Relaxed surfaces of SScAs (P3m1)

Miller indices refer to the conventional cell with roughly a = 3.7 Å, c = 26.8 Å. A slab's termination, or an adsorbate's site, needn't be the most stable one. Unless it was free, the lattice is the bulk crystal's, which may come from another functional.

A (0001) slab (5 As, 5 S and 5 Sc atoms), relaxed in r2SCAN with the first 9 atoms held:
15
Lattice="3.7069 0 0 -1.8534 3.2102 0 0 0 38.3619" pbc="T T F"
Sc 0 0 11.971
As 0 2.14 13.533
Sc 1.853 1.07 15.091
S 0 0 16.733
Sc 1.853 1.07 18.293
S 0 2.14 19.803
Sc 0 0 21.467
S 1.853 1.07 22.737
As 0 2.14 25.783
S 0 0 7.453
Sc 0 2.14 8.683
S 1.853 1.07 10.388
As 0 0 27.097
As 1.853 1.07 29.613
As 0 2.14 30.928

A (0001) slab (5 As, 5 S and 5 Sc atoms), relaxed in r2SCAN with the first 8 atoms held:
15
Lattice="3.7069 0 0 -1.8534 3.2102 0 0 0 38.5689" pbc="T T F"
As 0 2.14 12.579
S 0 0 15.832
Sc 0 2.14 17.089
S 1.853 1.07 18.764
Sc 0 0 20.353
As 0 2.14 21.915
Sc 1.853 1.07 23.473
S 0 0 25.115
As 0 2.14 7.393
As 0 0 8.709
As 1.853 1.07 11.262
Sc 1.853 1.07 26.684
S 0 2.14 28.193
Sc 0 0 29.897
S 1.853 1.07 31.129
